Relaxed structures: P-3m1 Ta2C(10-10) on I4/mmm VNi3(112)

4 cells of Ta2C(10-10) on 3 of VNi3(112), with [0001] along [1-10]; the film is strained by +4.5% and −0.2% in the plane and −1.3% along its normal. The learned potential PET-MAD placed the film on the substrate, for up to three pairs of terminations. DFT then relaxed up to 6 Å on each side of the interface, with the rest of the substrate held and the rest of the film rigid, and the same atoms of each slab alone.

The interface (20 C, 54 Ni, 40 Ta and 18 V atoms), relaxed in r2SCAN+rVV10:
132
Lattice="0 4.9271 0 -12.9749 0 0 0 0 38.4" pbc="T T F"
Ni -11.336 0 7.157
Ni -7.011 0 7.157
Ni -2.686 0 7.157
Ni -9.179 1.215 7.181
Ni -4.854 1.215 7.181
Ni -0.529 1.215 7.181
V -11.317 2.464 7.241
V -6.992 2.464 7.241
V -2.667 2.464 7.241
Ni -9.178 3.714 7.182
Ni -4.854 3.714 7.182
Ni -0.528 3.714 7.182
V -9.934 0 9.127
V -5.609 0 9.127
V -1.284 0 9.127
Ni -12.079 1.237 9.186
Ni -7.754 1.237 9.186
Ni -3.429 1.237 9.186
Ni -9.915 2.464 9.158
Ni -5.59 2.464 9.158
Ni -1.265 2.464 9.158
Ni -12.079 3.687 9.187
Ni -7.754 3.687 9.187
Ni -3.429 3.687 9.187
Ni -12.845 0.001 11.19
Ni -8.521 0.001 11.19
Ni -4.196 0.001 11.19
Ni -10.676 1.23 11.184
Ni -6.351 1.23 11.184
Ni -2.026 1.23 11.184
V -12.838 2.463 11.204
V -8.514 2.463 11.204
V -4.189 2.463 11.204
Ni -10.676 3.695 11.184
Ni -6.351 3.695 11.184
Ni -2.026 3.695 11.184
V -7.104 0.002 13.204
V -2.785 0.012 13.237
Ni -9.287 1.225 13.217
Ni -4.949 1.237 13.234
Ni -0.639 1.237 13.202
Ni -11.437 2.464 13.187
Ni -7.12 2.474 13.209
Ni -2.81 2.474 13.2
Ni -9.277 3.694 13.236
Ni -4.947 3.705 13.213
Ni -0.636 3.706 13.201
V -11.422 4.922 13.164
Ni -12.136 1.18 15.142
Ni -7.896 1.23 15.195
V -5.733 2.496 15.198
V -1.445 2.483 15.161
Ni -12.156 3.708 15.162
Ni -7.847 3.738 15.248
Ni -1.351 0.009 15.284
Ni -3.54 1.272 15.308
V -10.028 2.442 15.254
Ni -3.529 3.737 15.271
Ni -10.044 4.897 15.306
Ni -5.687 4.907 15.259
Ni -0.011 2.402 16.89
Ni -6.493 1.287 17.091
Ni -8.576 2.525 17.191
Ni -4.47 2.675 17.246
Ni -10.921 1.162 17.343
Ni -10.895 3.621 17.328
V -8.775 0.049 17.375
V -4.266 0.155 17.366
Ni -2.067 1.191 17.356
Ni -2.127 3.651 17.358
V -12.973 4.832 17.362
Ni -6.552 3.92 17.456
Ta -6.444 2.186 19.235
Ta -0.004 2.292 19.211
Ta -3.238 2.222 19.283
Ta -9.72 2.269 19.275
Ta -1.607 4.631 19.85
Ta -11.333 4.66 19.815
Ta -8.05 4.539 19.948
Ta -4.876 4.514 19.946
C -12.957 0.828 20.836
C -9.686 0.805 20.852
C -6.462 0.793 20.855
C -3.243 0.786 20.865
Ta -11.337 2.015 21.756
Ta -8.085 2.006 21.773
Ta -4.843 1.997 21.781
Ta -1.597 2.013 21.758
Ta -12.95 4.424 22.531
Ta -9.725 4.415 22.549
Ta -6.467 4.411 22.588
Ta -3.206 4.407 22.561
C -11.334 0.706 23.49
C -8.092 0.702 23.501
C -4.839 0.7 23.507
C -1.594 0.704 23.492
Ta -12.952 1.939 24.373
Ta -9.708 1.939 24.373
Ta -6.465 1.939 24.373
Ta -3.221 1.939 24.373
Ta -11.329 4.385 25.253
Ta -8.085 4.385 25.253
Ta -4.842 4.385 25.253
Ta -1.598 4.385 25.253
C -12.952 0.697 26.138
C -9.708 0.697 26.138
C -6.464 0.697 26.138
C -3.221 0.697 26.138
Ta -11.33 1.931 27.04
Ta -8.087 1.931 27.04
Ta -4.843 1.931 27.04
Ta -1.599 1.931 27.04
Ta -12.954 4.347 27.85
Ta -9.71 4.347 27.85
Ta -6.466 4.347 27.85
Ta -3.223 4.347 27.85
C -11.33 0.652 28.805
C -8.086 0.652 28.805
C -4.842 0.652 28.805
C -1.599 0.652 28.805
Ta -12.951 1.831 29.732
Ta -9.708 1.831 29.732
Ta -6.464 1.831 29.732
Ta -3.22 1.831 29.732
Ta -11.331 4.385 30.559
Ta -8.088 4.385 30.559
Ta -4.844 4.385 30.559
Ta -1.6 4.385 30.559
C -12.953 0.461 31.263
C -9.709 0.461 31.263
C -6.465 0.461 31.263
C -3.221 0.461 31.263

The strained slab of P-3m1 Ta2C(10-10) alone (20 C and 40 Ta atoms), relaxed in r2SCAN+rVV10:
60
Lattice="0 4.9271 0 -12.9749 0 0 0 0 25.6" pbc="T T F"
Ta -12.938 2.19 6.783
Ta -9.694 2.192 6.784
Ta -6.447 2.191 6.784
Ta -3.204 2.189 6.782
Ta -11.315 4.525 7.514
Ta -8.071 4.525 7.514
Ta -4.826 4.524 7.515
Ta -1.584 4.524 7.515
C -12.937 0.827 8.378
C -9.693 0.827 8.378
C -6.449 0.827 8.378
C -3.205 0.827 8.378
Ta -11.315 2.049 9.293
Ta -8.071 2.049 9.293
Ta -4.827 2.049 9.293
Ta -1.584 2.049 9.293
Ta -12.937 4.472 10.131
Ta -9.693 4.472 10.131
Ta -6.449 4.472 10.131
Ta -3.205 4.472 10.132
C -11.315 0.767 11.047
C -8.071 0.767 11.047
C -4.827 0.767 11.047
C -1.584 0.767 11.047
Ta -12.937 2 11.918
Ta -9.693 2 11.918
Ta -6.45 2 11.918
Ta -3.206 2 11.918
Ta -11.314 4.446 12.798
Ta -8.071 4.446 12.798
Ta -4.827 4.446 12.798
Ta -1.583 4.446 12.798
C -12.937 0.759 13.683
C -9.693 0.759 13.683
C -6.449 0.759 13.683
C -3.206 0.759 13.683
Ta -11.316 1.992 14.584
Ta -8.072 1.992 14.584
Ta -4.828 1.992 14.584
Ta -1.584 1.992 14.584
Ta -12.939 4.409 15.395
Ta -9.695 4.409 15.395
Ta -6.452 4.409 15.395
Ta -3.208 4.409 15.395
C -11.315 0.713 16.349
C -8.071 0.713 16.349
C -4.827 0.713 16.349
C -1.584 0.713 16.349
Ta -12.937 1.892 17.277
Ta -9.693 1.892 17.277
Ta -6.449 1.892 17.277
Ta -3.205 1.892 17.277
Ta -11.316 4.446 18.104
Ta -8.073 4.446 18.104
Ta -4.829 4.446 18.104
Ta -1.585 4.446 18.104
C -12.938 0.523 18.807
C -9.694 0.523 18.807
C -6.45 0.523 18.807
C -3.207 0.523 18.807

The interface (20 C, 54 Ni, 40 Ta and 18 V atoms), relaxed in r2SCAN+rVV10:
132
Lattice="0 4.9271 0 -12.9749 0 0 0 0 38.4" pbc="T T F"
Ni -11.336 0 7.415
Ni -7.011 0 7.415
Ni -2.686 0 7.415
Ni -9.179 1.215 7.438
Ni -4.854 1.215 7.438
Ni -0.529 1.215 7.438
Ni -9.178 3.714 7.439
Ni -4.854 3.714 7.439
Ni -0.528 3.714 7.439
V -11.317 2.464 7.499
V -6.992 2.464 7.499
V -2.667 2.464 7.499
V -9.934 0 9.384
V -5.609 0 9.384
V -1.284 0 9.384
Ni -12.079 1.237 9.444
Ni -7.754 1.237 9.444
Ni -3.429 1.237 9.444
Ni -9.915 2.464 9.415
Ni -5.59 2.464 9.415
Ni -1.265 2.464 9.415
Ni -12.079 3.687 9.444
Ni -7.754 3.687 9.444
Ni -3.429 3.687 9.444
Ni -12.845 0.001 11.448
Ni -8.521 0.001 11.448
Ni -4.196 0.001 11.448
Ni -10.676 1.23 11.441
Ni -6.351 1.23 11.441
Ni -2.026 1.23 11.441
Ni -10.676 3.695 11.441
Ni -6.351 3.695 11.441
Ni -2.026 3.695 11.441
V -12.838 2.463 11.462
V -8.514 2.463 11.462
V -4.189 2.463 11.462
V -11.447 0.004 13.448
V -2.807 0.003 13.438
Ni -7.12 2.449 13.436
Ni -9.298 1.226 13.471
Ni -4.977 1.223 13.464
Ni -0.64 1.25 13.473
Ni -11.436 2.468 13.467
Ni -2.793 2.465 13.476
Ni -9.279 3.683 13.48
Ni -4.955 3.698 13.467
Ni -0.629 3.71 13.473
V -7.123 4.907 13.482
Ni -7.903 1.208 15.45
V -5.716 2.49 15.434
Ni -1.439 0.029 15.463
Ni -12.208 1.222 15.468
Ni -3.595 1.232 15.453
V -10.055 2.465 15.536
V -1.347 2.528 15.523
Ni -7.856 3.621 15.505
Ni -12.184 3.693 15.494
Ni -3.499 3.723 15.493
Ni -10.06 4.893 15.483
Ni -5.727 4.883 15.542
Ni -4.388 2.566 17.346
Ni -6.523 1.345 17.373
Ni -2.214 1.37 17.371
V -8.6 4.849 17.384
V -0.094 4.831 17.395
Ni -10.82 1.144 17.468
Ni -10.825 3.707 17.611
Ni -12.913 2.48 17.672
Ni -8.745 2.5 17.7
V -4.313 4.867 17.684
Ni -2.135 3.743 17.889
Ni -6.566 3.751 17.951
C -9.293 0.909 18.848
C -5.892 0.48 18.876
C -2.762 0.461 18.896
C -12.348 0.879 18.852
Ta -4.312 1.798 19.738
Ta -1.169 1.81 19.742
Ta -7.473 1.804 19.754
Ta -10.817 2 19.843
Ta -12.434 4.346 20.433
Ta -9.195 4.343 20.41
Ta -5.9 4.2 20.58
Ta -2.745 4.2 20.585
C -10.815 0.536 21.427
C -7.554 0.495 21.449
C -4.324 0.51 21.477
C -1.095 0.503 21.452
Ta -12.448 1.745 22.381
Ta -9.183 1.741 22.376
Ta -5.943 1.732 22.385
Ta -2.704 1.73 22.389
Ta -4.325 4.149 23.244
Ta -10.812 4.159 23.162
Ta -7.583 4.154 23.196
Ta -1.07 4.153 23.201
C -12.435 0.445 24.114
C -9.192 0.445 24.114
C -5.948 0.445 24.114
C -2.704 0.445 24.114
Ta -10.814 1.686 24.999
Ta -7.57 1.686 24.999
Ta -4.326 1.686 24.999
Ta -1.082 1.686 24.999
Ta -12.435 4.132 25.88
Ta -9.191 4.132 25.88
Ta -5.947 4.132 25.88
Ta -2.704 4.132 25.88
C -10.812 0.442 26.765
C -7.569 0.442 26.765
C -4.325 0.442 26.765
C -1.081 0.442 26.765
Ta -12.436 1.664 27.653
Ta -9.192 1.664 27.653
Ta -5.948 1.664 27.653
Ta -2.705 1.664 27.653
Ta -10.814 4.095 28.517
Ta -7.57 4.095 28.517
Ta -4.326 4.095 28.517
Ta -1.083 4.095 28.517
C -12.436 0.403 29.403
C -9.193 0.403 29.403
C -5.949 0.403 29.403
C -2.705 0.403 29.403
Ta -10.813 1.644 30.283
Ta -7.57 1.644 30.283
Ta -4.326 1.644 30.283
Ta -1.082 1.644 30.283
Ta -12.439 4.009 31.019
Ta -9.195 4.009 31.019
Ta -5.951 4.009 31.019
Ta -2.708 4.009 31.019

The strained slab of P-3m1 Ta2C(10-10) alone (20 C and 40 Ta atoms), relaxed in r2SCAN+rVV10:
60
Lattice="0 4.9271 0 -12.9749 0 0 0 0 25.6" pbc="T T F"
C -12.45 0.615 6.773
C -9.206 0.615 6.773
C -5.962 0.615 6.773
C -2.719 0.615 6.773
Ta -10.828 1.663 7.469
Ta -7.584 1.663 7.469
Ta -4.341 1.663 7.469
Ta -1.097 1.663 7.469
Ta -12.45 4.228 8.313
Ta -9.206 4.228 8.313
Ta -5.962 4.228 8.313
Ta -2.719 4.228 8.313
C -10.828 0.483 9.24
C -7.584 0.483 9.24
C -4.34 0.483 9.24
C -1.097 0.483 9.24
Ta -12.45 1.736 10.169
Ta -9.206 1.736 10.169
Ta -5.962 1.736 10.169
Ta -2.719 1.736 10.169
Ta -10.828 4.163 11.018
Ta -7.584 4.163 11.018
Ta -4.34 4.163 11.018
Ta -1.097 4.163 11.018
C -12.45 0.463 11.91
C -9.206 0.463 11.91
C -5.962 0.463 11.91
C -2.719 0.463 11.91
Ta -10.828 1.704 12.796
Ta -7.585 1.704 12.796
Ta -4.341 1.704 12.796
Ta -1.097 1.704 12.796
Ta -12.449 4.15 13.676
Ta -9.206 4.15 13.676
Ta -5.962 4.15 13.676
Ta -2.718 4.15 13.676
C -10.827 0.46 14.562
C -7.583 0.46 14.562
C -4.34 0.46 14.562
C -1.096 0.46 14.562
Ta -12.45 1.682 15.449
Ta -9.207 1.682 15.449
Ta -5.963 1.682 15.449
Ta -2.719 1.682 15.449
Ta -10.828 4.113 16.313
Ta -7.585 4.113 16.313
Ta -4.341 4.113 16.313
Ta -1.097 4.113 16.313
C -12.451 0.421 17.199
C -9.207 0.421 17.199
C -5.963 0.421 17.199
C -2.72 0.421 17.199
Ta -10.828 1.662 18.079
Ta -7.584 1.662 18.079
Ta -4.341 1.662 18.079
Ta -1.097 1.662 18.079
Ta -12.453 4.027 18.815
Ta -9.21 4.027 18.815
Ta -5.966 4.027 18.815
Ta -2.722 4.027 18.815

The interface (20 C, 54 Ni, 40 Ta and 18 V atoms), relaxed in r2SCAN+rVV10:
132
Lattice="0 4.9271 0 -12.9749 0 0 0 0 38.4" pbc="T T F"
Ni -11.336 0 7.189
Ni -7.011 0 7.189
Ni -2.686 0 7.189
Ni -9.179 1.215 7.213
Ni -4.854 1.215 7.213
Ni -0.529 1.215 7.213
Ni -9.178 3.714 7.214
Ni -4.854 3.714 7.214
Ni -0.528 3.714 7.214
V -11.317 2.464 7.273
V -6.992 2.464 7.273
V -2.667 2.464 7.273
V -9.934 0 9.159
V -5.609 0 9.159
V -1.284 0 9.159
Ni -12.079 1.237 9.218
Ni -7.754 1.237 9.218
Ni -3.429 1.237 9.218
Ni -9.915 2.464 9.19
Ni -5.59 2.464 9.19
Ni -1.265 2.464 9.19
Ni -12.079 3.687 9.218
Ni -7.754 3.687 9.218
Ni -3.429 3.687 9.218
Ni -12.845 0.001 11.222
Ni -8.521 0.001 11.222
Ni -4.196 0.001 11.222
Ni -10.676 1.23 11.215
Ni -6.351 1.23 11.215
Ni -2.026 1.23 11.215
V -12.838 2.463 11.236
V -8.514 2.463 11.236
V -4.189 2.463 11.236
Ni -10.676 3.695 11.216
Ni -6.351 3.695 11.216
Ni -2.026 3.695 11.216
V -2.762 0.001 13.235
Ni -0.601 1.231 13.213
Ni -7.125 2.454 13.237
Ni -2.802 2.457 13.228
Ni -4.966 3.685 13.239
Ni -0.606 3.704 13.241
V -7.077 4.91 13.242
Ni -9.28 1.227 13.252
Ni -4.958 1.213 13.265
Ni -11.456 2.47 13.258
Ni -9.28 3.696 13.251
V -11.407 4.926 13.292
Ni -1.329 0.045 15.233
Ni -7.777 1.161 15.198
Ni -3.51 1.192 15.239
V -1.389 2.439 15.16
V -10.094 2.468 15.235
Ni -7.835 3.7 15.23
Ni -3.554 3.709 15.178
Ni -12.155 1.215 15.291
V -5.724 2.439 15.283
Ni -9.972 0.018 15.367
Ni -12.168 3.729 15.352
Ni -5.658 4.896 15.405
Ni -8.623 2.328 16.974
Ni -2.127 3.735 17.01
Ni -4.221 2.446 17.138
Ni -0.08 2.39 17.167
Ni -2.161 1.124 17.296
Ni -6.538 3.68 17.331
Ni -10.82 1.193 17.39
Ni -6.444 1.179 17.385
Ni -10.68 3.676 17.361
V -8.612 4.901 17.755
V -4.181 4.889 17.96
V -0.11 4.879 17.961
Ta -2.125 2.797 19.133
Ta -8.647 2.555 19.249
Ta -5.367 2.624 19.235
Ta -11.912 2.627 19.253
C -10.224 3.913 19.827
C -7.058 3.902 19.834
C -3.795 4.012 19.87
C -0.49 4.033 19.884
Ta -2.151 0.285 20.739
Ta -11.784 0.237 20.754
Ta -8.631 0.188 20.785
Ta -5.486 0.223 20.752
Ta -3.765 2.742 21.709
Ta -0.527 2.747 21.718
Ta -10.255 2.665 21.754
Ta -7.013 2.657 21.754
C -8.634 3.935 22.594
C -11.873 3.966 22.583
C -5.394 3.959 22.579
C -2.148 4 22.566
Ta -10.249 0.263 23.461
Ta -7.018 0.262 23.461
Ta -3.779 0.276 23.451
Ta -0.516 0.278 23.453
Ta -11.877 2.704 24.355
Ta -8.633 2.704 24.355
Ta -5.389 2.704 24.355
Ta -2.146 2.704 24.355
C -10.256 3.944 25.24
C -7.012 3.944 25.24
C -3.768 3.944 25.24
C -0.525 3.944 25.24
Ta -11.878 0.258 26.126
Ta -8.634 0.258 26.126
Ta -5.39 0.258 26.126
Ta -2.147 0.258 26.126
Ta -10.256 2.706 27.031
Ta -7.012 2.706 27.031
Ta -3.769 2.706 27.031
Ta -0.525 2.706 27.031
C -11.877 3.931 27.904
C -8.634 3.931 27.904
C -5.39 3.931 27.904
C -2.146 3.931 27.904
Ta -10.257 0.3 28.72
Ta -7.014 0.3 28.72
Ta -3.77 0.3 28.72
Ta -0.526 0.3 28.72
Ta -11.878 2.776 29.714
Ta -8.634 2.776 29.714
Ta -5.391 2.776 29.714
Ta -2.147 2.776 29.714
C -10.254 3.984 30.626
C -7.01 3.984 30.626
C -3.766 3.984 30.626
C -0.523 3.984 30.626
Ta -11.875 0.272 31.176
Ta -8.631 0.272 31.176
Ta -5.387 0.272 31.176
Ta -2.144 0.272 31.176

The strained slab of P-3m1 Ta2C(10-10) alone (20 C and 40 Ta atoms), relaxed in r2SCAN+rVV10:
60
Lattice="0 4.9271 0 -12.9749 0 0 0 0 25.6" pbc="T T F"
Ta -11.834 2.639 6.895
Ta -8.591 2.64 6.894
Ta -5.347 2.639 6.894
Ta -2.104 2.64 6.894
C -10.213 3.898 7.385
C -6.97 3.898 7.385
C -3.726 3.898 7.385
C -0.482 3.897 7.385
Ta -11.835 0.155 8.323
Ta -8.592 0.156 8.323
Ta -5.348 0.156 8.323
Ta -2.104 0.156 8.323
Ta -10.213 2.628 9.299
Ta -6.969 2.629 9.299
Ta -3.726 2.629 9.299
Ta -0.482 2.628 9.298
C -11.835 3.917 10.15
C -8.591 3.917 10.15
C -5.348 3.917 10.15
C -2.104 3.917 10.15
Ta -10.214 0.215 11.018
Ta -6.97 0.215 11.018
Ta -3.726 0.215 11.018
Ta -0.482 0.215 11.018
Ta -11.835 2.646 11.916
Ta -8.591 2.646 11.916
Ta -5.348 2.646 11.916
Ta -2.104 2.646 11.916
C -10.214 3.886 12.801
C -6.97 3.886 12.801
C -3.726 3.886 12.801
C -0.483 3.886 12.801
Ta -11.836 0.201 13.686
Ta -8.592 0.201 13.686
Ta -5.348 0.201 13.686
Ta -2.105 0.201 13.686
Ta -10.214 2.649 14.592
Ta -6.971 2.649 14.592
Ta -3.727 2.649 14.592
Ta -0.483 2.649 14.592
C -11.835 3.873 15.464
C -8.592 3.873 15.464
C -5.348 3.873 15.464
C -2.104 3.873 15.464
Ta -10.216 0.243 16.281
Ta -6.972 0.243 16.281
Ta -3.728 0.243 16.281
Ta -0.484 0.243 16.281
Ta -11.836 2.719 17.274
Ta -8.592 2.719 17.274
Ta -5.349 2.719 17.274
Ta -2.105 2.719 17.274
C -10.212 3.927 18.187
C -6.968 3.927 18.187
C -3.724 3.927 18.187
C -0.481 3.927 18.187
Ta -11.833 0.215 18.736
Ta -8.589 0.215 18.736
Ta -5.345 0.215 18.736
Ta -2.102 0.215 18.736
